Relaxed crystal structures

Y2MnSe4 (Fd-3m), relaxed in r2SCAN+U:
{"group": "Fd-3m", "origin": 2, "cell": {"a": 11.615}, "sites": [["Y", "16c", 0, 0, 0], ["Mn", "8b", 0.375, 0.375, 0.375], ["Se", "32e", 0.2461, 0.2461, 0.2461]]}
